Relaxed structures: Fm-3m BaF2(111) on P-6m2 GaSe(0001)

3 cells of BaF2(111) on 4 of GaSe(0001), with [11-2] along [11-20]; the film is strained by −0.2% and −0.2% in the plane and +0.3% along its normal. The learned potential PET-MAD placed the film on the substrate, for up to three pairs of terminations. DFT then relaxed up to 6 Å on each side of the interface, with the rest of the substrate held and the rest of the film rigid, and the same atoms of each slab alone.

The interface (18 Ba, 36 F, 32 Ga and 32 Se atoms), relaxed in r2SCAN+rVV10:
118
Lattice="7.5196 0 0 -3.7598 6.5122 0 0 0 64.8" pbc="T T F"
Se 1.879 1.089 6.827
Se 5.638 1.089 6.827
Se -0.001 4.345 6.827
Se 3.759 4.345 6.827
Ga 3.757 0.003 7.989
Ga 7.517 0.003 7.989
Ga 1.877 3.259 7.989
Ga 5.637 3.259 7.989
Ga 0.001 0 10.43
Ga 3.761 0 10.43
Ga -1.879 3.256 10.43
Ga 1.881 3.256 10.43
Se 1.88 1.085 11.591
Se 5.64 1.085 11.591
Se 0 4.341 11.591
Se 3.76 4.341 11.591
Se 0 0 14.858
Se 3.76 0 14.858
Se -1.88 3.256 14.858
Se 1.88 3.256 14.858
Ga 0 2.171 16.015
Ga 3.76 2.171 16.015
Ga -1.88 5.427 16.015
Ga 1.88 5.427 16.015
Ga 0 2.171 18.446
Ga 3.76 2.171 18.446
Ga -1.88 5.427 18.446
Ga 1.88 5.427 18.446
Se 0 0 19.604
Se 3.76 0 19.604
Se -1.88 3.256 19.604
Se 1.88 3.256 19.604
Se 1.88 1.085 22.871
Se 5.64 1.085 22.871
Se 0 4.341 22.871
Se 3.76 4.341 22.871
Ga 0 0 24.029
Ga 3.76 0 24.029
Ga -1.88 3.256 24.029
Ga 1.88 3.256 24.029
Ga 0 0 26.461
Ga 3.76 0 26.461
Ga -1.88 3.256 26.461
Ga 1.88 3.256 26.461
Se 1.88 1.085 27.619
Se 5.64 1.085 27.619
Se 0 4.341 27.619
Se 3.76 4.341 27.619
Se 0 0 30.886
Se 3.76 0 30.886
Se -1.88 3.256 30.886
Se 1.88 3.256 30.886
Ga 0 2.171 32.042
Ga 3.752 2.166 32.043
Ga -1.875 5.426 32.047
Ga 1.878 5.433 32.046
Ga 3.75 2.148 34.484
Ga 0.002 2.167 34.477
Ga -1.867 5.418 34.489
Ga 1.878 5.437 34.488
Se 5.622 3.224 35.627
Se 1.871 3.27 35.633
Se -3.733 6.511 35.634
Se 0.001 6.503 35.671
F 2.557 2 38.477
F -1.195 4.22 38.501
F 2.512 6.362 38.499
Ba 5.049 2.026 39.305
Ba 1.295 4.19 39.303
Ba -2.473 6.365 39.3
F 0.038 2.019 40.208
F 3.799 4.192 40.208
F 0.034 6.365 40.218
F 5.052 2.024 41.947
F 1.293 4.19 41.949
F -2.471 6.364 41.946
Ba 0.037 2.019 42.862
Ba 3.796 4.191 42.863
Ba 0.034 6.36 42.86
F 2.544 2.02 43.765
F -1.215 4.19 43.765
F 2.544 6.361 43.765
F 0.039 2.021 45.54
F 3.799 4.192 45.54
F 0.039 6.363 45.54
Ba 2.545 2.021 46.435
Ba -1.215 4.192 46.435
Ba 2.545 6.362 46.435
F 5.051 2.02 47.331
F 1.291 4.19 47.331
F -2.469 6.361 47.331
F 2.545 2.021 49.105
F -1.215 4.192 49.105
F 2.545 6.363 49.105
Ba 5.051 2.021 50.001
Ba 1.292 4.192 50.001
Ba -2.468 6.362 50.001
F 0.038 2.02 50.896
F 3.798 4.19 50.896
F 0.038 6.361 50.896
F 5.052 2.021 52.671
F 1.292 4.192 52.671
F -2.468 6.363 52.671
Ba 0.034 2.021 53.577
Ba 3.794 4.191 53.577
Ba 0.034 6.362 53.577
F 2.545 2.021 54.492
F -1.215 4.191 54.492
F 2.545 6.362 54.492
F 0.038 2.017 56.227
F 3.797 4.187 56.227
F 0.038 6.358 56.227
Ba 2.542 2.014 57.14
Ba -1.218 4.185 57.14
Ba 2.542 6.356 57.14
F 5.051 2.016 57.973
F 1.292 4.187 57.973
F -2.468 6.357 57.973

The strained slab of Fm-3m BaF2(111) alone (18 Ba and 36 F atoms), relaxed in r2SCAN+rVV10:
54
Lattice="7.5196 0 0 -3.7598 6.5122 0 0 0 33.6" pbc="T T F"
F 4.695 0.844 7.046
F 0.935 3.013 7.05
F -2.827 5.186 7.05
Ba -0.32 0.84 7.881
Ba 3.438 3.011 7.88
Ba -0.321 5.182 7.88
F 2.187 0.842 8.792
F -1.573 3.013 8.793
F 2.185 5.182 8.793
F -0.319 0.843 10.526
F 3.441 3.014 10.526
F -0.32 5.186 10.525
Ba 2.186 0.842 11.441
Ba -1.573 3.012 11.44
Ba 2.186 5.184 11.441
F 4.694 0.843 12.346
F 0.935 3.014 12.346
F -2.825 5.184 12.346
F 2.189 0.845 14.121
F -1.571 3.016 14.121
F 2.189 5.186 14.121
Ba 4.695 0.845 15.016
Ba 0.935 3.015 15.016
Ba -2.825 5.186 15.016
F -0.319 0.843 15.911
F 3.441 3.014 15.911
F -0.319 5.184 15.911
F 4.695 0.845 17.686
F 0.935 3.016 17.686
F -2.824 5.186 17.686
Ba -0.318 0.845 18.582
Ba 3.442 3.015 18.582
Ba -0.318 5.186 18.582
F 2.188 0.843 19.477
F -1.572 3.014 19.477
F 2.188 5.184 19.477
F -0.318 0.845 21.252
F 3.442 3.016 21.252
F -0.318 5.186 21.252
Ba 2.184 0.844 22.158
Ba -1.576 3.015 22.158
Ba 2.184 5.185 22.158
F 4.695 0.844 23.073
F 0.935 3.015 23.073
F -2.825 5.186 23.073
F 2.188 0.84 24.807
F -1.572 3.011 24.807
F 2.188 5.181 24.807
Ba 4.692 0.838 25.721
Ba 0.932 3.009 25.721
Ba -2.828 5.179 25.721
F -0.318 0.84 26.553
F 3.442 3.01 26.553
F -0.318 5.181 26.553

The interface (18 Ba, 36 F, 32 Ga and 32 Se atoms), relaxed in r2SCAN+rVV10:
118
Lattice="7.5196 0 0 -3.7598 6.5122 0 0 0 64.8" pbc="T T F"
Se -0.001 0.003 6.817
Se 3.759 0.003 6.817
Se -1.881 3.259 6.817
Se 1.879 3.259 6.817
Ga -0.002 2.173 7.979
Ga 3.758 2.173 7.979
Ga -1.882 5.429 7.979
Ga 1.878 5.429 7.979
Ga 0.001 2.171 10.419
Ga 3.761 2.171 10.419
Ga -1.879 5.427 10.419
Ga 1.881 5.427 10.419
Se 0 0 11.581
Se 3.76 0 11.581
Se -1.88 3.256 11.581
Se 1.88 3.256 11.581
Se 1.88 1.085 14.847
Se 5.64 1.085 14.847
Se 0 4.341 14.847
Se 3.76 4.341 14.847
Ga 0 0 16.006
Ga 3.76 0 16.006
Ga -1.88 3.256 16.006
Ga 1.88 3.256 16.006
Ga 0 0 18.438
Ga 3.76 0 18.438
Ga -1.88 3.256 18.438
Ga 1.88 3.256 18.438
Se 1.88 1.085 19.596
Se 5.64 1.085 19.596
Se 0 4.341 19.596
Se 3.76 4.341 19.596
Se 0 0 22.863
Se 3.76 0 22.863
Se -1.88 3.256 22.863
Se 1.88 3.256 22.863
Ga 0 2.171 24.02
Ga 3.76 2.171 24.02
Ga -1.88 5.427 24.02
Ga 1.88 5.427 24.02
Ga 0 2.171 26.451
Ga 3.76 2.171 26.451
Ga -1.88 5.427 26.451
Ga 1.88 5.427 26.451
Se 0 0 27.608
Se 3.76 0 27.608
Se -1.88 3.256 27.608
Se 1.88 3.256 27.608
Se 1.88 1.085 30.875
Se 5.64 1.085 30.875
Se 0 4.341 30.875
Se 3.76 4.341 30.875
Ga 3.758 0.005 32.037
Ga -1.88 3.26 32.028
Ga 1.874 3.252 32.038
Ga -3.754 6.511 32.035
Ga 3.763 0.008 34.48
Ga 1.876 3.237 34.476
Ga -1.875 3.257 34.464
Ga -3.745 6.504 34.474
Se 5.667 1.089 35.619
Se 3.748 4.315 35.621
Se -0.004 4.354 35.626
Se 1.883 1.078 35.655
F 4.657 0.838 38.533
F 0.939 3.002 38.473
F -2.811 5.206 38.493
Ba -0.325 0.843 39.306
Ba 3.433 3.017 39.312
Ba -0.324 5.177 39.318
F 2.173 0.849 40.226
F -1.575 3.01 40.219
F 2.189 5.18 40.219
F -0.322 0.845 41.952
F 3.44 3.016 41.956
F -0.318 5.182 41.963
Ba 2.186 0.844 42.869
Ba -1.574 3.013 42.871
Ba 2.187 5.184 42.872
F 4.694 0.843 43.775
F 0.935 3.014 43.775
F -2.825 5.184 43.775
F 2.189 0.845 45.55
F -1.571 3.016 45.55
F 2.189 5.186 45.55
Ba 4.695 0.845 46.446
Ba 0.935 3.015 46.446
Ba -2.825 5.186 46.446
F -0.319 0.843 47.341
F 3.441 3.014 47.341
F -0.319 5.184 47.341
F 4.695 0.845 49.115
F 0.935 3.016 49.115
F -2.824 5.186 49.115
Ba -0.318 0.845 50.011
Ba 3.442 3.015 50.011
Ba -0.318 5.186 50.011
F 2.188 0.843 50.906
F -1.572 3.014 50.906
F 2.188 5.184 50.906
F -0.318 0.845 52.681
F 3.442 3.016 52.681
F -0.318 5.186 52.681
Ba 2.184 0.844 53.587
Ba -1.576 3.015 53.587
Ba 2.184 5.185 53.587
F 4.695 0.844 54.502
F 0.935 3.015 54.502
F -2.825 5.186 54.502
F 2.188 0.84 56.237
F -1.572 3.011 56.237
F 2.188 5.181 56.237
Ba 4.692 0.838 57.15
Ba 0.932 3.009 57.15
Ba -2.828 5.179 57.15
F -0.318 0.84 57.983
F 3.442 3.01 57.983
F -0.318 5.181 57.983
